Relaxed structures: amorphous As13Ga13Ge5Te69

A learned potential made each cell by melting and quenching, and DFT then relaxed it at 0 K.

A cell of the glass, with its volume free (As13Ga13Ge5Te69), relaxed in r2SCAN+rVV10:
100
Lattice="15.1117 0 0 0 15.1117 0 0 0 15.1117" pbc="T T T"
Ga 0.077 1.623 0.374
Te 12.573 9.529 0.654
As 4.379 7.146 0.788
Te 4.663 1.086 0.922
Te 7.117 11.288 0.905
Te 3.926 4.609 1.246
Te 11.958 14.381 1.243
Te 7.782 7.072 1.676
As 7.604 4.444 1.87
Te 13.766 5.493 2.015
Te 0.002 9.01 1.953
Te 11.434 6.841 2.221
Te 3.22 12.37 2.257
Ga 5.17 14.254 2.598
Te 8.763 1.166 2.824
Te 11.194 10.889 2.776
Te 0.055 1.952 2.914
Te 7.463 13.084 3.046
Te 9.732 3.767 3.174
Ga 13.446 0.052 3.305
Te 5.521 4.334 3.626
Te 3.273 8.157 3.64
Te 4.904 10.532 3.608
Te 14.576 12.799 3.917
Ge 11.936 8.797 4.091
As 1.853 13.784 4.143
Te 7.517 8.146 4.257
Ge 14.499 6.332 4.407
As 14.381 8.824 4.45
Te 1.738 5.299 4.653
Te 4.767 0.607 4.823
Ga 5.23 6.79 4.813
Ga 7.415 1.29 5.093
Te 11.871 0.904 5.234
As 9.316 6.752 5.808
As 2.834 12.345 5.963
Te 12.784 5.32 6.056
Te 9.218 10.672 6.097
Te 7.263 3.643 6.175
As 10.857 8.638 6.296
Te 8.64 14.772 6.729
Ge 14.109 11.201 6.846
Te 0.535 1.821 6.899
Ga 2.217 6.539 6.927
Te 1.667 9.055 6.941
As 13.626 15.108 6.906
As 4.32 14.162 6.951
Te 6.547 12.787 7.238
Te 4.799 6.386 7.313
Te 9.788 3.434 7.691
Ga 14.308 3.975 7.682
Te 5.185 10.132 7.747
Te 1.004 12.95 7.749
Te 8.236 7.033 8.121
Ga 7.835 9.626 8.094
Te 12.104 12.18 8.423
Te 14.489 8.937 8.598
Ga 8.557 1.379 8.758
Te 3.326 3.736 8.946
As 12.422 0.52 9.015
Te 5.933 1.769 8.974
Te 0.961 5.446 9.012
Te 12.408 3.159 9.383
Te 1.758 1.477 9.554
Te 11.419 8.935 9.886
As 5.446 10.409 10.42
Te 8.088 10.678 10.447
Te 0.797 10.948 10.396
Ga 13.572 12.442 10.537
Te 10.932 6.3 10.602
Te 3.241 7.936 10.583
Te 4.14 12.809 10.63
Te 14.328 14.949 10.681
Te 9.62 0.155 10.826
Ge 5.989 1.327 11.53
Te 4.479 5.693 11.612
As 7.377 14.4 11.952
Te 14.177 3.677 12.097
Te 3.447 1.76 12.265
Ga 11.967 9.56 12.347
Te 7.271 3.435 12.472
Ga 12.603 5.821 12.575
Te 12.494 12.042 12.853
Ga 2.859 8.991 12.967
Te 10.816 2.621 13.119
Te 1.139 10.934 13.127
Te 13.902 7.969 13.243
Te 4.72 12.869 13.329
Te 6.139 6.969 13.584
Te 5.374 9.666 13.644
Te 9.938 9.064 14.025
Ge 3.356 15.017 14.127
Te 9.269 11.786 14.246
Te 12.867 0.72 14.261
Te 0.87 3.766 14.279
Te 8.035 14.9 14.406
As 8.528 2.361 14.498
Te 10.971 5.011 14.516
Te 2.079 7.237 14.692
Te 0.971 14.313 14.829

A cell of the glass, with its volume free (As13Ga13Ge5Te69), relaxed in r2SCAN+rVV10:
100
Lattice="15.0052 0 0 0 15.0052 0 0 0 15.0052" pbc="T T T"
Ge 0.242 2.548 0.17
Te 13.126 4.059 0.343
Te 2.648 8.624 0.264
Te 6.06 11.393 0.476
Te 8.396 14.741 0.792
Te 5.897 5.624 0.887
Te 10.544 6.25 1.658
Te 10.799 13.663 1.692
As 7.18 7.759 1.819
Te 1.872 5.397 1.892
Ge 14.264 5.74 2.024
As 12.031 0.921 2.373
Te 13.908 8.826 2.412
Te 1.039 1.71 2.542
Te 9.802 10.244 2.5
Te 8.22 3.258 2.653
Te 14.291 14.585 2.704
As 4.703 14.759 2.692
As 5.24 9.068 2.766
Te 3.402 12.554 3.124
Ga 11.37 8.258 3.151
Te 7.286 14.082 3.35
As 10.511 4.336 3.461
Te 4.362 6.945 4.131
Te 1.684 7.879 4.123
Ga 8.69 1.265 4.362
Te 13.637 4.673 4.358
Te 4.274 3.136 4.499
Te 14.204 10.597 4.742
Te 6.562 10.101 4.824
Te 12.265 12.568 4.847
Te 11.219 0.928 4.881
Ga 6.739 3.92 4.852
Ge 4.363 0.573 4.995
Te 9.696 11.403 5.035
Ga 4.618 11.786 5.308
Ge 9.761 5.725 5.402
Te 7.223 6.407 5.404
Te 11.309 7.764 5.72
Te 1.885 0.101 5.826
As 0.778 5.022 5.814
Te 5.882 13.9 6.393
Te 7.793 2.294 6.623
Te 0.738 7.506 6.753
Te 2.974 10.632 6.948
As 1.115 12.536 6.981
Te 14.244 3.404 7.242
Te 9.87 4.26 7.58
Te 13.8 14.765 7.566
Te 9.957 13.501 7.773
Te 4.028 4.95 7.917
Te 2.462 1.452 8.31
Te 4.423 7.657 8.313
Te 8.793 9.505 8.603
Te 13.192 10.621 8.589
Te 6.645 11.231 8.569
Ga 12.286 13.09 8.957
Te 11.454 6.286 9.158
Te 6.034 0.15 9.279
Ga 13.618 4.738 9.386
Te 1.782 12.941 9.41
Ge 7.961 13.34 9.459
As 0.438 0.227 9.573
Te 10.142 1.605 9.62
Te 0.557 6.544 9.807
Ga 2.749 4.98 10.17
Te 5.918 7.579 10.612
Te 6.749 2.496 10.879
Te 2.027 9.501 10.917
Te 12.753 9.606 11.124
Te 2.304 2.693 11.306
Te 13.638 2.997 11.267
Te 8.943 9.191 11.323
Ga 11.05 3.2 11.475
As 10.615 11.36 11.532
Te 12.584 13.706 11.477
Ga 10.316 0.047 11.684
Te 10.378 5.701 11.672
Te 4.267 10.785 11.751
Te 8.366 13.283 12.052
Te 4.158 6.064 12.173
Te 3.784 14.29 12.186
Ga 4.674 1.763 12.343
Te 14.835 6.521 12.706
Ga 2.169 7.776 12.899
As 14.493 10.506 13.132
Ga 7.731 2.815 13.418
Te 0.072 0.465 13.65
Te 10.254 1.867 13.703
Te 7.711 5.465 13.698
Te 11.26 8.473 14.083
As 10.663 11.062 14.055
As 13.896 8.457 14.442
Ga 3.781 10.782 14.378
As 2.481 14.738 14.449
Te 2.293 4.031 14.516
Te 7.152 9.054 14.474
Te 12.991 12.037 14.684
Te 5.691 1.935 14.793
Te 1.691 12.28 14.863

A cell of the glass, with its volume free (As13Ga13Ge5Te69), relaxed in r2SCAN+rVV10:
100
Lattice="15.0681 0 0 0 15.0681 0 0 0 15.0681" pbc="T T T"
Te 10.445 6.315 0.192
Ga 14.059 2.992 0.644
As 7.282 11.552 0.849
Ge 7.997 13.934 1.027
Te 7.681 3.149 1.243
Te 3.379 4.1 1.156
Te 3.194 10.313 1.266
Ga 10.122 4.091 1.676
Te 6.918 7.942 1.725
Te 13.756 13.899 1.675
Te 1.485 13.956 1.727
Te 13.251 10.487 1.952
Ge 10.703 11.263 1.967
As 6.184 0.253 2.179
Te 12.091 2.468 2.231
Te 1.055 3.231 2.412
Te 10.188 13.827 2.492
Ga 4.657 8.786 2.792
Te 5.064 13.051 2.997
Te 12.857 7.972 3.072
Te 1.78 0.782 3.642
Te 3.134 6.857 3.689
Te 9.843 5.679 3.761
Te 9.578 10.177 4.058
Te 13.347 12.91 4.256
Te 5.934 4.09 4.536
Te 9.104 1.6 4.683
Te 5.858 9.933 4.877
As 11.318 8.554 5.115
Te 1.574 10.503 5.202
Te 13.311 0.402 5.344
Ga 8.502 4.128 5.252
As 1.594 7.919 5.537
Te 12.857 4.029 5.591
Te 4.007 13.704 5.616
Te 5.059 1.733 5.736
Te 1.903 4.276 5.95
Ga 3.873 11.109 6.166
Te 7.487 13.174 6.187
Ga 10.974 0.728 6.34
Te 6.934 7.47 6.275
Ga 7.347 0.744 6.418
As 4.756 5.903 6.432
Te 13.123 9.956 6.485
As 14.934 2.818 6.729
Te 10.205 13.253 6.931
Te 8.413 5.219 7.678
As 10.56 6.803 7.719
Te 3.062 7.82 7.816
Te 14.345 6.631 8.016
Te 9.273 9.078 8.145
As 13.403 4.159 8.19
Ga 1.704 5.621 8.16
Te 14.993 13.719 8.251
Te 10.695 2.303 8.443
Te 5.189 10.613 8.464
Te 2.54 14.559 8.482
Te 5.183 4.482 8.646
Ge 6.206 13.166 8.736
Te 8.153 1.222 9
Te 11.755 10.283 8.953
Te 0.064 11.098 9.182
Ga 9.681 14.078 9.431
Te 2.1 3.894 10.095
Te 11.128 6.076 10.186
Te 6.62 6.513 10.347
Te 8.184 12.154 10.391
Te 15.04 7.915 10.547
Te 11.854 14.869 10.549
Ga 12.46 8.243 10.679
Te 3.747 10.935 10.81
Ga 3.189 13.482 10.816
As 14.661 3.706 11.117
Te 5.175 0.096 11.292
Te 4.191 6.943 11.621
Ga 14.61 11.87 11.659
Te 0.355 1.226 11.773
Te 12.131 12.581 12.141
Te 8.735 3.975 12.245
Te 8.201 8.215 12.255
Ga 6.932 13.521 12.35
Te 5.2 3.79 12.796
Te 1.164 4.959 12.774
Te 1.458 13.31 12.771
Te 11.232 2.876 13.149
Te 12.199 8.983 13.183
Te 14.883 9.639 13.161
As 12.034 5.424 13.287
As 5.328 8.145 13.688
Te 8.746 14.932 13.711
Ge 8.228 6.122 13.768
Te 5.748 11.741 13.823
Ge 7.121 2.205 13.899
Te 13.772 1.066 13.981
As 3.324 2.497 14.154
Te 9.508 10.709 14.795
Te 4.93 0.399 14.867
Te 14.175 5.51 14.914
Te 2.899 8.006 14.857
As 6.031 6.175 15.036

A cell of the glass, with its volume free (As13Ga13Ge5Te69), relaxed in r2SCAN+rVV10:
100
Lattice="14.9997 0 0 0 14.9997 0 0 0 14.9997" pbc="T T T"
Te 12.604 0.178 0.068
Te 8.455 11.497 0.087
As 6.198 13.791 0.793
Te 1.735 10.54 0.931
Te 4.105 0.488 1.245
Te 12.022 7.42 1.237
Te 6.977 1.652 1.318
Te 9.82 2.295 1.496
As 14.384 6.365 1.662
Te 10.399 13.037 1.657
Ga 1.161 2.812 1.775
Te 5.163 7.914 1.967
Ga 2.854 6.68 2.14
Te 1.353 13.25 2.11
Te 8.875 4.864 2.193
Te 8.525 9.539 2.159
Ga 3.933 10.128 2.274
Te 13.764 3.908 2.486
Te 3.312 4.135 2.486
Te 5.587 12.063 2.869
Ge 10.25 11.052 3.355
As 0.229 11.23 3.446
Te 10.859 6.154 3.501
Te 1.222 0.878 3.678
Te 12.294 14.597 3.679
Ga 10.086 1.029 3.834
As 3.897 0.593 3.89
Te 1.341 7.672 4.09
As 2.304 10.088 4.322
Te 12.295 9.632 4.371
As 3.641 13.115 4.424
Te 8.113 14.493 4.623
Te 7.127 7.33 4.704
Te 0.289 4.54 4.947
Te 6.975 2.865 5.306
Te 10.068 2.851 5.721
Te 6.378 9.883 5.713
Te 9.565 12.024 5.804
Te 4.492 6.21 5.973
Ga 11.952 13.381 5.97
Te 14.188 11.832 6.096
Te 12.864 1.998 6.348
Te 13.36 5.878 6.413
Te 10.444 9.277 6.36
Te 5.127 12.902 6.707
Te 3.411 1.889 6.788
Ge 8.265 1.06 6.943
Te 8.608 6.385 6.921
Te 1.051 13.832 6.944
Te 2.173 9.709 6.99
Ga 6.533 4.757 7.101
Ga 4.633 8.618 7.139
Te 2.143 5.771 7.717
Ga 2.864 12.158 7.876
Te 11.671 14.864 8.114
As 13.249 3.907 8.162
Ge 5.464 1.125 8.337
Ga 3.245 3.633 8.69
Te 10.758 4.189 9.052
Te 11.006 12.155 9.228
Te 5.84 3.747 9.412
Te 11.987 8.688 9.645
Te 5.26 7.987 9.659
Te 7.031 12.277 9.846
Te 8.436 8.168 9.862
Te 14.482 9.88 9.917
Te 2.486 7.234 10.24
Te 3.62 0.351 10.368
Te 2.94 11.669 10.442
Te 2.027 2.612 10.727
Ga 5.247 10.517 10.767
Ga 13.162 11.914 10.798
Ge 8.527 5.499 10.883
Te 14.792 13.963 10.928
Te 14.131 5.444 10.988
Te 12.933 1.66 11.148
As 9.232 11.621 11.128
Te 7.845 0.59 11.337
As 11.933 4.088 11.458
Ga 12.495 7.382 11.787
Ga 5.354 0.667 12.405
Te 6.539 6.27 12.649
As 8.207 8.301 12.557
Te 9.806 13.669 12.713
Te 8.969 2.705 12.767
Te 10.19 6.448 12.908
Te 2.618 8.783 12.96
Te 4.836 3.112 13.166
Te 11.965 11.535 13.178
Te 5.245 9.767 13.326
Te 0.804 13.014 13.302
Te 4.991 13.323 13.495
Ge 13.731 1.999 13.611
Te 13.966 8.374 13.755
Te 1.232 2.418 14.194
As 14.736 5.829 14.224
As 7.063 3.626 14.376
Te 2.559 6.368 14.457
Te 12.385 4.007 14.591
As 13.685 12.788 14.835

A cell of the glass, with its volume free (As13Ga13Ge5Te69), relaxed in r2SCAN+rVV10:
100
Lattice="15.0386 0 0 0 15.0386 0 0 0 15.0386" pbc="T T T"
Te 11.173 1.557 0.282
Ga 6.661 3.807 0.404
Te 7.18 9.101 0.37
Te 10.596 12.096 0.415
Te 2.874 8.771 0.547
Te 14.313 10.065 0.626
Te 2.419 4.844 0.739
Te 10.836 7.789 0.72
Te 2.607 13.379 0.827
Ga 4.576 11.72 1.391
Te 14.009 14.429 1.711
Te 5.165 5.578 1.775
Te 7.883 2.057 1.952
Te 14.524 6.402 2.055
Te 6.474 13.422 2.213
Te 3.601 1.517 2.301
Ga 8.986 12.618 2.339
As 0.663 12.506 2.368
As 12.583 8.107 2.71
Te 7.693 6.88 2.824
Te 0.706 1.978 3.037
Te 3.978 9.734 2.98
Te 9.873 5.016 3.093
As 2.538 3.821 3.242
Te 9.077 10.308 3.584
Te 10.021 14.58 3.775
Ga 12.619 14.115 3.921
As 6.864 2.974 4.17
Te 13.284 3.109 4.156
Te 12.842 11.546 4.377
Te 11.497 6.68 4.701
Te 1.049 12.977 5.019
Te 3.564 14.071 4.996
As 9.092 3.486 5.167
Te 1.394 9.165 5.385
Te 6.583 0.688 5.47
Ge 8.43 7.808 5.498
As 10.606 10.967 5.596
Te 2.244 6.595 5.706
Te 5.054 11.784 5.702
Te 12.897 0.859 5.868
As 9.422 13.115 6.002
Te 5.878 8.701 6.156
Te 2.539 3.049 6.499
Te 14.156 4.668 6.533
Te 13.799 8.974 6.522
Te 5.128 4.298 6.601
Te 8.095 5.36 6.742
As 5.881 1.925 7.694
Te 11.148 14.114 7.748
Te 11.728 4.46 7.793
Ga 4.05 11.97 8.172
Te 1.431 12.278 8.297
Te 8.402 2.004 8.536
Te 3.347 6.585 8.452
Te 14.385 7.129 8.544
Te 10.03 7.943 8.475
Ge 6.602 9.523 8.526
Te 8.095 11.676 8.553
As 3.151 0.267 8.751
Ga 2.197 4.112 8.894
As 1.611 8.532 9.018
Te 12.286 11.781 9.04
Te 5.391 14.044 9.141
As 7.605 7.413 9.228
Te 11.857 2.411 9.638
Ga 10.051 10.296 9.601
Te 14.823 0.421 9.825
Te 4.502 10.044 9.908
Te 8.083 4.279 10.234
As 1.824 13.907 10.319
Te 3.634 2.339 10.357
Te 0.277 4.491 10.641
Ga 1.096 2.095 11.38
Ge 0.974 8.953 11.41
Ga 11.363 12.534 11.437
Te 13.423 9.466 11.454
Te 9.747 14.6 11.806
Ga 11.546 3.718 11.893
Te 11.57 6.342 11.89
Te 7.806 7.101 11.889
Te 10.138 10.357 12.211
Te 5.067 6.807 12.384
Te 1.881 11.154 12.503
Te 9.008 3.004 12.604
Te 13.35 13.581 12.877
Te 7.262 12.762 13.043
Te 1.373 6.967 13.161
Ga 14.379 11.137 13.292
Te 5.335 2.734 13.487
Te 1.424 0.935 13.68
Te 13.117 2.585 13.67
Te 5.407 10.806 13.998
Ge 11.042 14.248 14.101
Te 8.749 5.093 14.441
As 12.369 6.145 14.372
Ge 14.352 7.61 14.727
Te 6.305 14.783 14.714
Ga 3.159 2.419 14.866
Ga 5.113 7.547 14.917

A cell of the glass, with its volume free (As13Ga13Ge5Te69), relaxed in r2SCAN+rVV10:
100
Lattice="14.9736 0 0 0 14.9736 0 0 0 14.9736" pbc="T T T"
Te 8.456 12.558 0.004
Ga 2.688 14.072 0.033
Te 12.852 8.38 0.258
Te 5.029 12.803 0.338
Te 3.161 10.057 0.411
Te 2.396 3.928 0.584
Te 5.956 1.097 0.843
As 9.703 1.22 1.039
Ga 3.376 6.323 1.055
Te 13.043 12.162 1.069
As 9.486 3.673 1.351
Te 1.443 8.08 1.389
As 6.507 9.36 1.487
Te 13.345 4.452 1.667
Te 10.124 7.196 1.702
Te 2.266 0.404 2.286
Te 14.097 0.468 2.27
Te 5.262 3.539 2.261
As 6.997 7.116 2.55
As 4.403 9.821 2.691
As 4.585 12.292 2.933
As 8.095 10.39 3.06
Te 11.276 0.979 3.154
Ga 11.852 6.023 3.235
Te 11.185 11.989 3.197
Te 7.805 3.563 3.39
Te 4.57 6.384 3.435
Te 0.527 11.339 3.527
Ga 0.723 13.89 3.866
Te 7.905 14.182 3.947
Te 14.065 2.609 4.302
Te 13.413 7.812 4.265
As 6.587 11.93 4.296
As 8.105 8.336 4.506
Te 1.875 3.229 4.617
Te 10.85 4.322 5.023
As 12.737 13.208 5.05
Te 4.84 0.506 5.237
As 12.419 10.776 5.45
Te 2.572 11.072 5.417
Te 2.076 7.515 5.848
Te 6.156 9.005 6.113
Ge 9.091 13.221 6.118
Te 9.914 10.716 6.412
Te 0.494 14.568 6.409
Ga 2.083 5.069 6.612
Ga 13.057 6.916 6.627
Te 11.188 14.743 6.626
As 3.008 1.792 6.667
Te 9.137 5.825 6.814
Te 13.15 4.293 6.903
Te 8.214 2.358 7.072
Te 4.524 4.118 7.061
Ge 6.335 0.575 7.376
Ga 1.252 12.192 7.35
Te 10.869 7.758 7.859
Te 14.128 10.55 7.885
Te 7.326 13.251 8.015
Te 6.561 7.082 8.115
Te 0.234 7.809 8.067
Te 0.541 4.66 8.666
Te 12.016 13.047 9.038
Te 4.754 0.806 9.434
Te 2.787 12.392 9.489
Ga 8.522 2.957 9.572
Ga 4.718 3.421 9.626
Te 3.667 8.211 9.7
Te 12.916 2.114 10.133
Te 0.282 0.229 10.249
Te 6.167 9.185 10.374
Te 10.684 4.152 10.458
Ge 11.33 0.091 10.615
Te 6.778 4.608 10.638
Te 2.007 10.12 10.838
Te 9.029 11.686 10.899
Te 8.758 0.734 11.15
Te 13.488 7.555 11.135
Te 2.747 4.16 11.31
Te 13.174 11.626 11.401
Te 10.454 7.915 11.827
Ga 1.693 1.807 11.887
Ga 10.959 10.461 12.121
Te 5.158 11.28 12.19
Te 13.855 5.073 12.412
Ga 9.767 2.817 12.578
Te 3.692 0.326 12.828
Ga 14.601 14.692 12.834
Ge 7.612 11.113 12.958
Te 12.018 13.959 12.953
As 5.741 2.128 13.412
Ge 4.162 4.108 13.633
Te 0.202 8.257 13.709
Te 0.024 2.1 13.847
Te 8.387 8.661 13.75
Te 4.871 6.617 13.907
Te 0.84 12.628 13.877
Te 8.08 4.152 14.105
Te 11.573 1.762 14.22
Te 11.967 5.739 14.458
Te 10.543 10.612 14.858
